Relaxed structures from a DFT study of interstitial H in amorphous In-Ga-Zn oxide (In:Ga:Zn = 1:3:6)

They can include metastable forms and reference structures, such as a clean host or a free molecule. Learned potentials proposed many of the starting structures, and made any amorphous part.

A periodic cell (Ga21HIn7O84Zn42, charge -1), relaxed in HSE06:
155
Lattice="12.533 0 0 0 12.533 0 0 0 12.533" pbc="T T T"
Zn 12.172 8.674 0.072
Ga 5.658 9.833 0.143
Zn 10.744 2.604 0.164
Ga 12.36 5.536 0.17
O 1.62 5.299 0.258
Zn 8.143 0.62 0.409
Zn 9.8 10.32 0.417
In 8.15 4.496 0.615
Zn 2.67 11.102 0.555
H 3.451 3.246 0.831
O 6.109 4.944 0.774
O 3.773 7.534 0.878
O 8.211 9.396 0.944
O 11.691 10.451 0.895
O 11.482 4.198 1.062
O 11.286 1.069 1.245
O 8.38 2.527 1.236
O 12.001 7.076 1.226
Zn 4.772 0.862 1.533
Zn 2.604 6.166 1.583
O 1.916 9.674 1.643
O 6.715 0.281 1.73
Zn 4.733 3.924 1.694
O 5.157 10.061 1.885
O 3.082 12.488 1.858
O 8.808 5.674 2.245
Zn 10.386 6.692 2.244
Zn 0.278 10.386 2.47
In 3.518 8.88 2.648
Zn 7.194 1.974 2.696
O 5.146 2.368 2.754
Zn 8.149 8.878 2.754
Zn 12.048 4.057 2.927
O 3.902 5.244 2.857
Zn 6.123 11.412 2.908
Ga 11.452 0.836 3.021
Zn 0.276 7.383 3.084
O 10.02 8.426 3.082
O 0.331 12.2 3.234
O 2.079 6.977 3.334
Ga 2.163 12.383 3.419
O 9.82 0.254 3.656
O 11.598 5.899 3.672
O 1.252 4.019 3.843
Zn 5.269 6.332 3.809
O 11.345 2.477 3.897
O 7.575 10.47 3.86
Ga 8.107 5.889 3.963
O 7.39 7.599 3.992
O 0.041 9.155 3.969
O 6.561 4.973 4.063
Ga 2.505 5.28 4.125
O 4.607 8.125 4.209
O 5.107 0.098 4.312
Ga 4.293 1.796 4.302
O 2.505 1.392 4.355
O 2.642 10.83 4.359
O 7.64 2.131 4.542
Ga 9.024 11.428 4.499
Zn 9.541 2.121 4.63
Ga 10.838 8.891 4.605
Zn 1.048 2.571 5.09
Zn 6.531 3.503 5.33
O 9.291 5.428 5.403
Ga 11.133 5.868 5.437
In 6.446 8.917 5.353
Zn 1.324 9.79 5.36
O 10.145 10.331 5.477
O 4.688 2.973 5.636
Zn 6.472 0.015 5.655
O 3.29 5.489 5.749
Zn 3.901 11.471 5.668
O 11.189 7.645 5.918
Zn 3.66 7.437 6.002
O 5.588 10.684 6.136
O 8.345 12.129 6.06
O 0.032 1.31 6.321
O 11.874 4.659 6.519
O 5.561 7.371 6.508
O 2.243 8.545 6.51
O 9.502 2.697 6.643
O 1.946 3.285 6.933
Ga 3.706 3.917 6.913
O 7.094 4.553 6.942
O 7.832 9.352 6.924
O 0.266 10.526 6.932
O 3.437 0.219 7.045
Ga 8.921 4.447 6.997
Zn 11.433 2.763 7.097
O 6.401 1.036 7.324
Zn 11.675 8.817 7.338
Ga 9.255 10.711 7.286
Ga 12.23 12.261 7.296
Zn 1.962 1.395 7.465
Ga 6.077 5.984 7.494
In 8.465 0.972 7.645
O 10.46 12.225 7.802
Zn 0.766 4.621 7.887
Zn 6.47 10.587 7.891
Ga 4.751 0.954 8.083
O 4.554 5.153 8.138
Zn 1.691 9.222 8.15
O 10.069 9.326 8.306
Zn 8.361 8.309 8.449
O 4.143 2.616 8.47
O 0.745 0.484 8.73
O 9.397 5.093 8.692
O 8.043 11.523 8.663
O 12.016 3.4 8.871
O 7.053 6.757 8.925
O 1.565 5.93 9.044
O 0.005 8.38 9.016
O 5.234 9.678 8.992
O 9.243 1.711 9.342
O 2.361 10.359 9.46
Zn 3.39 5.978 9.558
O 4.754 12.405 9.648
Zn 5.095 3.737 9.673
Zn 10.456 0.256 9.885
Ga 7.983 5.425 9.855
Ga 4.068 10.654 9.932
Zn 0.342 2.109 10.003
O 7.015 3.868 9.966
Zn 10.773 4.362 10.002
Zn 5.944 8.256 10.018
Zn 11.047 9.473 9.995
Zn 1.023 11.558 10.011
Ga 0.48 6.958 10.107
O 7.902 9.044 10.177
O 11.66 11.257 10.407
Ga 8.207 2.565 10.541
O 4.17 7.438 10.521
Zn 8.08 10.996 10.563
O 11.809 5.784 10.939
O 1.888 2.588 10.954
O 4.177 4.801 11.007
Ga 5.704 0.264 11.202
O 11.464 1.442 11.155
O 7.172 1.308 11.311
O 9.455 3.616 11.445
O 1.081 8.012 11.497
O 8.234 6.032 11.574
O 10.396 8.743 11.668
O 6.436 11.169 11.668
Zn 2.601 1.117 11.799
Zn 2.916 8.388 11.774
O 3.929 10.162 11.786
In 8.405 8.045 11.918
O 9.311 11.915 11.908
O 1.453 12.107 11.895
Zn 2.719 3.923 11.999
O 6.224 8.151 12.098
O 4.42 0.995 12.202
In 5.093 6.353 12.202
In 11.896 12.272 12.332

A periodic cell (Ga21HIn7O84Zn42, charge -1), relaxed in r2SCAN:
155
Lattice="12.533 0 0 0 12.533 0 0 0 12.533" pbc="T T T"
Ga 12.303 5.382 0.029
Ga 5.706 9.852 0.119
Zn 10.579 2.543 0.209
Zn 8.136 0.611 0.279
O 1.573 5.271 0.318
Zn 9.8 10.35 0.362
In 8.205 4.543 0.515
Zn 2.72 11.227 0.486
O 6.156 4.983 0.798
O 11.698 10.449 0.84
O 11.862 7.032 0.949
O 3.662 7.545 0.863
O 8.172 9.476 0.882
O 11.434 4.144 1.037
O 8.508 2.531 1.09
O 11.278 1.03 1.248
Zn 4.766 1.079 1.5
O 1.933 9.791 1.501
O 6.709 0.4 1.608
H 0.133 7.1 1.556
O 3.146 0.048 1.806
Zn 2.315 6.41 1.758
O 5.215 10.113 1.85
O 8.835 5.723 2.174
Zn 10.45 6.732 2.319
Zn 5.198 4.398 2.356
Zn 0.299 10.309 2.421
Zn 7.296 1.977 2.593
In 3.539 9.034 2.568
Zn 8.156 8.909 2.697
O 5.074 2.526 2.772
Zn 6.137 11.509 2.825
Zn 12.147 4.077 2.866
O 3.683 5.491 2.931
O 10.072 8.537 2.928
Ga 11.499 0.79 3.018
O 0.38 12.147 3.21
Ga 2.239 12.354 3.379
Zn 0.885 7.295 3.547
O 11.725 5.946 3.597
O 9.839 0.296 3.671
O 1.292 3.926 3.843
O 7.562 10.498 3.78
O 11.457 2.464 3.867
O 6.434 5.011 3.924
Ga 8.047 5.893 3.857
O 7.483 7.642 3.999
O 0.099 9.141 3.99
O 5.242 0.116 4.16
O 4.53 8.239 4.174
Ga 4.327 1.716 4.303
O 7.774 2.413 4.337
O 2.691 10.785 4.262
O 2.527 1.332 4.383
Ga 2.505 5.14 4.404
Zn 5.04 6.309 4.366
Ga 10.847 8.895 4.509
Ga 8.998 11.453 4.454
Zn 9.625 2.205 4.566
Zn 0.961 2.444 4.986
O 1.841 6.733 5.133
Zn 6.488 3.504 5.24
O 9.291 5.366 5.249
Ga 11.154 5.836 5.339
In 6.406 8.939 5.27
Zn 1.237 9.97 5.326
O 10.121 10.322 5.416
O 3.895 5.042 5.607
Zn 6.311 12.419 5.69
O 4.882 2.579 5.811
O 11.089 7.62 5.827
Zn 3.4 7.686 5.847
Zn 3.639 11 6.028
O 8.261 12.116 6.004
O 5.512 10.633 6.144
O 12.521 1.283 6.291
O 5.401 7.298 6.325
O 11.862 4.638 6.462
O 9.462 2.688 6.589
O 2.637 9.279 6.585
O 7.048 4.608 6.802
O 2.012 3.254 6.894
Ga 8.88 4.461 6.876
O 7.781 9.336 6.874
O 0.177 10.515 6.932
Zn 11.389 2.764 7.036
Ga 3.85 3.708 6.953
O 3.34 0.079 7.107
Ga 9.221 10.674 7.217
Zn 11.59 8.725 7.264
Ga 12.154 12.261 7.298
O 6.351 0.773 7.436
Zn 1.913 1.362 7.378
Ga 5.966 5.981 7.415
In 8.444 0.934 7.603
Zn 0.802 4.574 7.799
O 10.392 12.191 7.771
Zn 6.451 10.6 7.882
Ga 4.672 0.855 8.104
Zn 1.566 9.362 8.14
O 4.573 5.078 8.212
O 10.025 9.279 8.258
Zn 8.296 8.296 8.404
O 4.158 2.544 8.536
O 9.355 5.11 8.579
O 8.055 11.467 8.637
O 0.702 0.484 8.697
O 12.003 3.389 8.788
O 6.976 6.778 8.823
O 0.002 8.352 8.909
O 1.592 5.862 9.02
O 5.211 9.698 8.989
O 9.26 1.714 9.282
Zn 3.429 6.017 9.498
O 2.299 10.278 9.599
Zn 5.081 3.702 9.742
Ga 7.942 5.459 9.745
O 4.58 12.426 9.753
Zn 0.212 2.061 9.943
O 7 3.887 9.902
Zn 10.723 4.335 9.877
Zn 11.002 9.508 9.913
Zn 10.332 0.196 9.963
Ga 0.483 6.937 10.02
Zn 5.897 8.241 10.014
Ga 4.028 10.635 9.953
Zn 1.027 11.598 9.979
O 7.831 9.024 10.141
O 11.672 11.249 10.386
Ga 8.208 2.593 10.457
O 4.142 7.437 10.527
Zn 8.016 10.97 10.514
O 11.814 5.721 10.813
O 1.779 2.627 10.852
O 4.143 4.773 11.063
Ga 5.653 0.337 11.215
O 7.174 1.314 11.196
O 11.39 1.432 11.158
O 9.468 3.65 11.342
O 1.058 7.984 11.427
O 8.233 6.051 11.467
Zn 2.667 1.216 11.637
Zn 2.418 4.18 11.595
O 10.361 8.781 11.589
O 6.421 11.242 11.659
Zn 2.871 8.439 11.773
O 3.951 10.171 11.802
O 9.295 11.915 11.79
O 1.511 12.224 11.821
In 8.377 8.052 11.898
O 6.199 8.137 12.107
O 4.454 1.31 12.159
In 5.004 6.353 12.283
In 11.967 12.298 12.321
Zn 12.163 8.766 12.427

A periodic cell (Ga21HIn7O84Zn42, charge -1), relaxed in HSE06:
155
Lattice="12.533 0 0 0 12.533 0 0 0 12.533" pbc="T T T"
Ga 12.308 5.373 0.024
Ga 5.683 9.849 0.1
Zn 10.573 2.547 0.215
Zn 8.12 0.611 0.27
O 1.573 5.272 0.304
Zn 9.805 10.342 0.335
In 8.192 4.554 0.511
Zn 2.725 11.216 0.503
O 6.151 4.996 0.782
O 3.673 7.531 0.846
O 11.702 10.441 0.838
O 11.857 7.016 0.948
O 8.201 9.44 0.877
O 11.456 4.131 1.032
O 8.49 2.552 1.071
O 11.214 0.994 1.247
Zn 4.779 1.085 1.497
H 0.119 7.087 1.548
O 1.962 9.788 1.534
O 6.713 0.396 1.612
Zn 2.316 6.395 1.749
O 3.148 0.063 1.799
O 5.21 10.104 1.833
O 8.828 5.716 2.172
Zn 10.453 6.713 2.33
Zn 5.203 4.409 2.353
Zn 0.313 10.309 2.423
In 3.566 8.982 2.537
Zn 7.299 1.986 2.584
Zn 8.168 8.906 2.703
O 5.084 2.533 2.765
Zn 6.142 11.496 2.82
Zn 12.156 4.073 2.873
O 3.691 5.496 2.934
Ga 11.494 0.787 3.011
O 10.07 8.507 2.954
O 0.39 12.166 3.168
Ga 2.242 12.372 3.371
O 11.718 5.931 3.61
Zn 0.888 7.308 3.567
O 9.862 0.282 3.709
O 1.303 3.936 3.848
O 7.575 10.5 3.774
O 11.469 2.452 3.86
O 6.442 5.013 3.917
Ga 8.047 5.896 3.856
O 7.47 7.638 4
O 0.091 9.158 4.002
O 5.258 0.125 4.15
O 4.531 8.243 4.17
Ga 4.34 1.72 4.293
O 7.792 2.424 4.323
O 2.669 10.835 4.294
O 2.541 1.352 4.361
Ga 2.513 5.149 4.404
Zn 5.044 6.302 4.376
Ga 10.85 8.887 4.518
Ga 9.001 11.444 4.467
Zn 9.636 2.184 4.584
Zn 0.976 2.447 4.984
O 1.851 6.73 5.144
Zn 6.5 3.502 5.232
O 9.287 5.377 5.256
Ga 11.15 5.835 5.346
In 6.408 8.926 5.273
Zn 1.227 10.004 5.332
O 10.111 10.304 5.424
O 3.901 5.033 5.601
Zn 6.315 12.415 5.688
O 4.889 2.582 5.799
O 11.104 7.616 5.831
Zn 3.393 7.714 5.836
Zn 3.644 11.01 6.029
O 8.265 12.11 6.011
O 5.519 10.624 6.127
O 12.528 1.284 6.306
O 5.404 7.292 6.316
O 11.852 4.643 6.475
O 9.463 2.686 6.601
O 2.629 9.295 6.587
O 7.054 4.613 6.794
O 2.02 3.253 6.901
Ga 3.855 3.703 6.941
Ga 8.88 4.458 6.875
O 7.777 9.327 6.869
O 0.166 10.528 6.942
O 3.354 0.094 7.109
Zn 11.392 2.768 7.051
Ga 9.217 10.671 7.22
Zn 11.582 8.729 7.269
Ga 12.145 12.271 7.314
O 6.362 0.785 7.426
Zn 1.913 1.358 7.389
Ga 5.97 5.978 7.405
In 8.445 0.918 7.611
Zn 0.804 4.573 7.8
O 10.386 12.188 7.774
Zn 6.448 10.583 7.868
Ga 4.687 0.866 8.097
Zn 1.56 9.387 8.141
O 4.576 5.081 8.198
O 10.019 9.28 8.258
Zn 8.297 8.292 8.399
O 4.171 2.549 8.527
O 9.348 5.115 8.575
O 8.047 11.458 8.63
O 0.694 0.49 8.708
O 12.007 3.392 8.803
O 6.976 6.769 8.815
O 0.004 8.352 8.906
O 1.59 5.868 9.024
O 5.209 9.706 8.994
O 9.237 1.698 9.289
Zn 3.433 6.014 9.483
O 2.302 10.317 9.582
Zn 5.088 3.714 9.728
Ga 7.941 5.457 9.744
O 4.606 12.427 9.737
O 7.004 3.89 9.897
Zn 10.72 4.354 9.873
Zn 11.01 9.51 9.906
Ga 4.028 10.65 9.945
Zn 10.316 0.195 9.995
Zn 0.21 2.066 9.964
Ga 0.483 6.941 10.019
Zn 5.894 8.241 10.002
Zn 1.019 11.613 10.002
O 7.827 9.014 10.136
O 11.668 11.249 10.405
Ga 8.203 2.596 10.459
O 4.146 7.43 10.519
Zn 7.985 10.961 10.506
O 11.82 5.728 10.814
O 1.753 2.618 10.921
O 4.149 4.781 11.054
Ga 5.645 0.344 11.211
O 7.16 1.326 11.197
O 11.387 1.423 11.176
O 9.456 3.66 11.334
O 1.054 7.996 11.417
O 8.229 6.058 11.463
Zn 2.44 4.178 11.599
O 10.356 8.769 11.571
Zn 2.638 1.215 11.718
O 6.4 11.244 11.659
Zn 2.875 8.424 11.758
O 3.938 10.17 11.789
O 9.27 11.903 11.775
In 8.373 8.052 11.884
O 1.494 12.213 11.854
O 6.194 8.143 12.095
O 4.447 1.303 12.157
In 5.011 6.358 12.266
In 11.963 12.294 12.336
Zn 12.146 8.748 12.428

A periodic cell (Ga21HIn7O84Zn42, charge -1), relaxed in r2SCAN:
155
Lattice="12.533 0 0 0 12.533 0 0 0 12.533" pbc="T T T"
Zn 10.804 2.573 0.093
Zn 11.035 8.472 0.159
Ga 12.438 5.41 0.255
Ga 6.02 9.975 0.342
Zn 8.12 0.731 0.401
Zn 2.661 10.995 0.447
In 8.224 4.441 0.611
O 1.676 5.03 0.601
O 6.181 4.822 0.909
O 3.961 7.456 0.947
O 11.324 10.311 0.88
O 11.369 1.047 1.138
O 11.42 4.138 1.106
O 12.037 7.048 1.16
O 7.819 9.813 1.188
O 8.406 2.48 1.321
Zn 9.429 10.887 1.257
Zn 4.751 0.913 1.455
O 2.905 0.115 1.631
Zn 2.811 6.105 1.634
O 1.872 9.618 1.554
O 6.648 0.273 1.724
O 4.991 10.242 1.853
Zn 10.333 6.687 2.176
Zn 0.177 10.309 2.243
O 8.835 5.537 2.316
Zn 5.397 4.186 2.492
In 3.489 8.927 2.642
Zn 7.17 1.893 2.72
O 5.068 2.336 2.78
Zn 7.97 8.8 2.791
Ga 11.287 0.67 2.887
O 9.748 12.067 2.948
Zn 12.013 3.969 2.95
Zn 0.284 7.363 2.978
Zn 6.023 11.437 2.966
O 3.954 5.286 3.089
O 9.868 8.398 3.075
O 0.236 12.101 3.156
O 2.074 6.982 3.34
Ga 2.062 12.41 3.263
O 11.578 5.878 3.609
O 11.115 2.313 3.75
O 12.53 9.148 3.842
O 1.171 4 3.944
Ga 8.091 5.811 3.978
O 7.273 7.49 4.019
O 7.39 10.392 3.98
O 6.508 4.876 4.082
Zn 5.319 6.478 4.109
Ga 2.421 5.302 4.183
O 4.59 8.294 4.247
O 2.665 10.882 4.177
O 2.461 1.369 4.268
O 5.089 0.082 4.352
Ga 4.246 1.755 4.355
Ga 8.947 11.327 4.399
O 7.656 2.183 4.53
Ga 10.815 8.891 4.53
Zn 9.49 2.472 4.636
Zn 1.143 2.53 5.182
Zn 1.277 9.896 5.171
O 9.303 5.407 5.396
Ga 11.156 5.887 5.39
In 6.409 8.973 5.435
O 10.116 10.329 5.421
Zn 6.514 3.421 5.486
O 4.611 3.04 5.627
Zn 3.813 11.397 5.667
Zn 6.448 12.448 5.692
O 3.104 5.578 5.863
O 11.223 7.668 5.851
O 8.38 12.199 5.917
Zn 3.589 7.496 5.966
O 12.462 1.384 6.191
O 5.542 7.2 6.316
O 2.473 8.916 6.35
O 5.533 10.726 6.286
O 9.518 2.788 6.63
O 11.849 4.734 6.571
O 0.305 10.626 6.773
Ga 3.65 4.008 6.921
O 3.481 0.292 6.96
O 1.92 3.308 6.987
O 7.118 4.584 6.952
O 7.84 9.37 6.982
Zn 11.467 2.808 7.086
Ga 8.953 4.524 7.061
O 6.439 1.189 7.204
Zn 11.831 8.83 7.235
Ga 9.323 10.723 7.232
Ga 12.299 12.35 7.167
In 8.504 1.016 7.541
Ga 6.079 6.003 7.538
Zn 2.154 1.506 7.716
O 10.498 12.302 7.664
Zn 0.752 4.703 7.943
Ga 4.824 0.959 8.027
Zn 1.86 9.418 8.031
Zn 6.526 10.609 8.003
O 4.559 5.142 8.183
O 10.192 9.345 8.191
O 4.048 2.559 8.503
Zn 8.503 8.366 8.531
O 8.139 11.554 8.647
O 0.758 0.555 8.676
O 9.417 5.12 8.771
O 0.348 8.439 8.792
O 12.042 3.381 8.862
O 7.122 6.838 8.862
O 1.573 5.948 9.136
O 5.316 9.614 9.053
O 9.233 1.776 9.265
O 2.466 10.587 9.348
Zn 10.555 0.371 9.629
Zn 3.395 6.036 9.623
O 4.936 12.398 9.554
Zn 5.037 3.691 9.703
O 6.973 3.867 9.841
Zn 11.306 9.509 9.8
Ga 7.93 5.458 9.856
Ga 4.165 10.684 9.938
Zn 0.347 2.127 10.047
Zn 10.815 4.342 10.035
Zn 1.058 11.65 10.008
Ga 0.35 7.052 10.149
Zn 6.172 8.335 10.163
O 11.618 11.312 10.227
O 8.15 9.048 10.327
Ga 8.186 2.607 10.469
O 4.482 7.306 10.541
Zn 8.224 11.027 10.628
O 11.376 7.997 10.884
O 12.111 5.445 10.988
O 11.392 1.422 11.068
O 4.158 4.73 11.09
Ga 5.688 0.339 11.194
O 1.75 2.454 11.25
O 7.152 1.41 11.331
O 9.424 3.64 11.443
O 1.57 7.718 11.486
O 7.812 6.013 11.594
O 6.491 11.255 11.611
Zn 2.518 4.053 11.734
Zn 3.368 8.363 11.796
O 4.003 10.21 11.756
O 1.273 11.982 11.929
O 4.355 1.104 12.129
O 9.313 11.941 12.084
In 5.382 6.266 12.229
H 1.06 8.022 12.249
In 8.516 8.047 12.207
O 6.34 8.242 12.216
In 11.632 12.12 12.219
Zn 2.406 1.019 12.26

A periodic cell (Ga21HIn7O84Zn42, charge -1), relaxed in HSE06:
155
Lattice="12.533 0 0 0 12.533 0 0 0 12.533" pbc="T T T"
Zn 10.796 2.571 0.101
Zn 11.046 8.473 0.164
Ga 12.438 5.412 0.255
Zn 8.101 0.734 0.386
Ga 6.061 9.974 0.359
Zn 2.656 11.006 0.45
In 8.205 4.448 0.601
O 1.676 5.044 0.588
O 6.172 4.835 0.89
O 3.962 7.451 0.942
O 11.337 10.318 0.879
O 11.337 1.027 1.135
O 11.44 4.13 1.105
O 12.033 7.039 1.17
O 7.826 9.823 1.204
O 8.383 2.494 1.297
Zn 9.442 10.89 1.251
Zn 4.749 0.924 1.456
O 2.907 0.121 1.639
Zn 2.803 6.109 1.638
O 1.898 9.629 1.578
O 6.644 0.275 1.724
O 5.007 10.235 1.847
Zn 10.333 6.668 2.182
Zn 0.188 10.312 2.249
O 8.82 5.535 2.305
Zn 5.391 4.198 2.478
In 3.521 8.913 2.612
Zn 7.175 1.895 2.713
O 5.075 2.347 2.777
Zn 7.986 8.801 2.802
Ga 11.283 0.66 2.882
Zn 12.013 3.954 2.956
Zn 0.276 7.353 2.997
Zn 6.038 11.434 2.964
O 9.757 12.05 2.964
O 3.951 5.287 3.085
O 9.87 8.376 3.09
O 0.245 12.114 3.143
O 2.063 6.957 3.338
Ga 2.067 12.419 3.268
O 11.572 5.863 3.621
O 11.105 2.295 3.744
O 12.523 9.146 3.842
O 1.177 3.989 3.943
Ga 8.09 5.817 3.971
O 7.27 7.49 4.024
O 7.394 10.391 3.991
O 6.512 4.884 4.064
Zn 5.316 6.476 4.117
Ga 2.422 5.288 4.178
O 4.583 8.294 4.234
O 2.654 10.913 4.205
O 2.48 1.376 4.266
Ga 4.261 1.762 4.349
O 5.108 0.094 4.351
Ga 8.951 11.318 4.41
O 7.662 2.192 4.52
Ga 10.816 8.885 4.534
Zn 9.497 2.461 4.663
Zn 1.16 2.526 5.19
Zn 1.278 9.902 5.172
O 9.296 5.405 5.394
Ga 11.148 5.884 5.396
In 6.409 8.968 5.432
O 10.107 10.313 5.428
Zn 6.52 3.437 5.465
O 4.624 3.033 5.63
Zn 3.827 11.432 5.66
Zn 6.457 12.441 5.701
O 3.119 5.561 5.847
O 11.224 7.661 5.848
O 8.393 12.203 5.918
Zn 3.575 7.491 5.95
O 12.467 1.389 6.205
O 5.535 7.205 6.305
O 5.535 10.715 6.272
O 2.416 8.864 6.351
O 9.513 2.786 6.646
O 11.847 4.737 6.574
O 0.293 10.634 6.77
Ga 3.66 4.001 6.92
O 7.115 4.598 6.939
O 3.493 0.304 6.972
O 1.932 3.31 6.995
O 7.834 9.365 6.976
Zn 11.468 2.817 7.099
Ga 8.944 4.522 7.059
O 6.452 1.154 7.229
Zn 11.826 8.828 7.232
Ga 9.322 10.717 7.237
Ga 12.296 12.354 7.172
Ga 6.075 6.01 7.526
In 8.508 0.996 7.554
Zn 2.155 1.503 7.719
O 10.498 12.298 7.668
Zn 0.755 4.706 7.947
Ga 4.831 0.965 8.037
Zn 1.848 9.416 8.03
Zn 6.524 10.598 7.992
O 4.559 5.149 8.171
O 10.187 9.34 8.189
O 4.067 2.567 8.498
Zn 8.497 8.365 8.528
O 8.144 11.538 8.643
O 0.753 0.56 8.678
O 9.406 5.123 8.763
O 7.118 6.831 8.85
O 0.34 8.436 8.789
O 12.043 3.392 8.874
O 1.572 5.957 9.142
O 5.315 9.629 9.065
O 9.219 1.757 9.271
O 2.465 10.605 9.321
Zn 10.559 0.366 9.636
Zn 3.401 6.039 9.619
O 4.923 12.406 9.564
Zn 5.041 3.703 9.703
O 6.978 3.862 9.828
Ga 7.919 5.455 9.844
Zn 11.311 9.505 9.791
Ga 4.152 10.694 9.934
Zn 10.809 4.362 10.034
Zn 1.059 11.653 10.013
Zn 0.342 2.131 10.06
Ga 0.353 7.061 10.154
Zn 6.17 8.345 10.169
O 11.62 11.308 10.24
O 8.145 9.035 10.329
Ga 8.183 2.604 10.467
O 4.493 7.306 10.547
Zn 8.211 11.015 10.633
O 11.394 8.009 10.892
O 12.105 5.459 10.993
O 11.391 1.419 11.075
O 4.157 4.74 11.084
Ga 5.679 0.334 11.198
O 1.759 2.461 11.246
O 7.14 1.409 11.315
O 9.41 3.643 11.441
O 1.577 7.728 11.481
O 7.803 6.006 11.579
O 6.479 11.252 11.617
Zn 2.519 4.062 11.732
O 3.972 10.222 11.74
Zn 3.377 8.37 11.793
O 1.269 11.995 11.933
O 4.355 1.104 12.133
O 9.305 11.939 12.081
In 5.38 6.277 12.223
H 1.068 8.013 12.246
In 8.519 8.028 12.2
O 6.348 8.242 12.229
In 11.633 12.12 12.217
Zn 2.404 1.028 12.264

A periodic cell (Ga21In7O84Zn42), relaxed in r2SCAN:
154
Lattice="12.533 0 0 0 12.533 0 0 0 12.533" pbc="T T T"
Zn 10.868 2.567 0.041
Zn 12.09 8.623 0.02
Ga 5.644 9.861 0.111
Ga 12.431 5.481 0.192
Zn 8.134 0.685 0.375
O 1.696 5.14 0.385
In 8.268 4.48 0.531
Zn 2.572 10.994 0.461
O 6.226 4.954 0.796
O 3.803 7.514 0.892
O 11.552 10.345 0.877
O 11.49 4.141 1.039
O 8.234 9.44 1.027
O 11.402 1.057 1.119
O 8.347 2.504 1.225
O 12.018 7.024 1.214
Zn 9.62 10.739 1.199
Zn 4.759 0.895 1.444
Zn 2.731 6.09 1.623
O 1.86 9.629 1.608
O 2.952 0.049 1.65
O 6.666 0.269 1.687
O 5.074 10.1 1.834
O 8.842 5.584 2.245
Zn 10.411 6.619 2.223
Zn 5.449 4.213 2.355
Zn 0.204 10.34 2.394
Zn 7.181 1.91 2.666
O 5.091 2.371 2.708
Zn 8.022 8.704 2.74
In 3.474 8.898 2.656
Ga 11.309 0.653 2.863
Zn 12.058 3.93 2.893
Zn 6.071 11.393 2.865
O 9.822 11.983 2.898
O 3.98 5.277 2.987
Zn 0.295 7.326 3.034
O 9.902 8.283 3.132
O 0.268 12.132 3.222
O 2.088 6.931 3.344
Ga 2.102 12.372 3.283
O 11.633 5.795 3.626
O 11.153 2.29 3.749
O 1.242 3.943 3.853
Ga 8.104 5.799 3.925
O 0.011 9.099 3.904
O 7.436 10.339 3.857
O 6.528 4.849 4.002
O 7.243 7.456 3.978
Zn 5.316 6.442 4.085
Ga 2.487 5.241 4.157
O 2.646 10.822 4.231
O 5.103 0.072 4.26
O 2.506 1.332 4.279
Ga 4.283 1.767 4.277
O 4.548 8.252 4.271
Ga 8.973 11.281 4.346
O 7.676 2.159 4.482
Zn 9.509 2.448 4.61
Ga 10.821 8.828 4.572
Zn 1.143 2.511 5.114
O 9.306 5.336 5.341
Zn 1.314 9.783 5.255
Zn 6.538 3.421 5.411
Ga 11.164 5.814 5.388
In 6.393 8.963 5.355
O 10.112 10.286 5.418
O 4.665 2.977 5.601
Zn 3.851 11.465 5.604
Zn 6.461 12.454 5.613
O 3.21 5.473 5.818
O 8.384 12.177 5.849
O 11.194 7.585 5.886
Zn 3.609 7.422 6.007
O 0.044 1.31 6.249
O 5.533 10.719 6.199
O 5.572 7.192 6.311
O 2.216 8.556 6.448
O 11.887 4.629 6.517
O 9.535 2.731 6.604
O 0.274 10.499 6.84
O 1.963 3.242 6.948
Ga 3.715 3.905 6.935
O 7.129 4.531 6.932
O 7.797 9.369 6.908
O 3.447 0.24 6.98
Ga 8.963 4.469 7.021
Zn 11.47 2.731 7.086
O 6.406 1.084 7.2
Ga 9.277 10.695 7.198
Ga 12.263 12.234 7.178
Zn 11.717 8.749 7.292
In 8.473 0.974 7.519
Zn 1.98 1.368 7.494
Ga 6.116 5.968 7.503
O 10.469 12.247 7.638
Zn 0.793 4.614 7.872
Zn 6.48 10.609 7.944
Ga 4.779 0.942 8.03
Zn 1.696 9.237 8.093
O 4.598 5.14 8.158
O 10.092 9.307 8.204
Zn 8.383 8.346 8.449
O 4.171 2.605 8.48
O 8.091 11.552 8.603
O 0.72 0.448 8.677
O 9.45 5.113 8.7
O 12.074 3.352 8.852
O 7.094 6.795 8.892
O 0.059 8.334 8.963
O 5.231 9.61 8.957
O 1.629 5.854 9.085
O 9.258 1.753 9.216
O 2.359 10.38 9.391
Zn 3.463 6.019 9.537
Zn 10.539 0.301 9.615
O 4.807 12.368 9.574
Zn 5.147 3.712 9.688
Ga 8.039 5.481 9.869
Zn 11.019 9.406 9.929
Ga 4.071 10.631 9.88
Zn 0.367 2.039 9.991
O 7.053 3.915 9.969
Zn 10.83 4.324 9.981
Zn 0.984 11.521 9.979
Ga 0.498 6.931 10.097
Zn 6.021 8.294 10.073
O 7.946 9.135 10.172
O 11.574 11.219 10.237
Ga 8.234 2.559 10.463
O 4.253 7.406 10.557
Zn 8.153 11.078 10.609
O 11.947 5.644 10.937
O 11.404 1.374 11.025
O 4.2 4.753 11.043
Ga 5.659 0.308 11.17
O 7.201 1.277 11.214
O 1.732 2.46 11.212
O 9.495 3.588 11.404
O 10.531 8.374 11.431
O 1.103 7.94 11.52
Zn 2.555 4.037 11.625
O 8.252 6.1 11.578
O 6.418 11.21 11.64
O 3.911 10.136 11.735
Zn 2.93 8.331 11.782
In 8.539 8.168 11.937
O 1.31 11.994 11.867
Zn 2.458 1.006 12.141
O 4.38 1.149 12.121
O 6.297 8.19 12.121
O 9.313 11.88 12.086
In 5.178 6.349 12.243
In 11.665 12.124 12.199
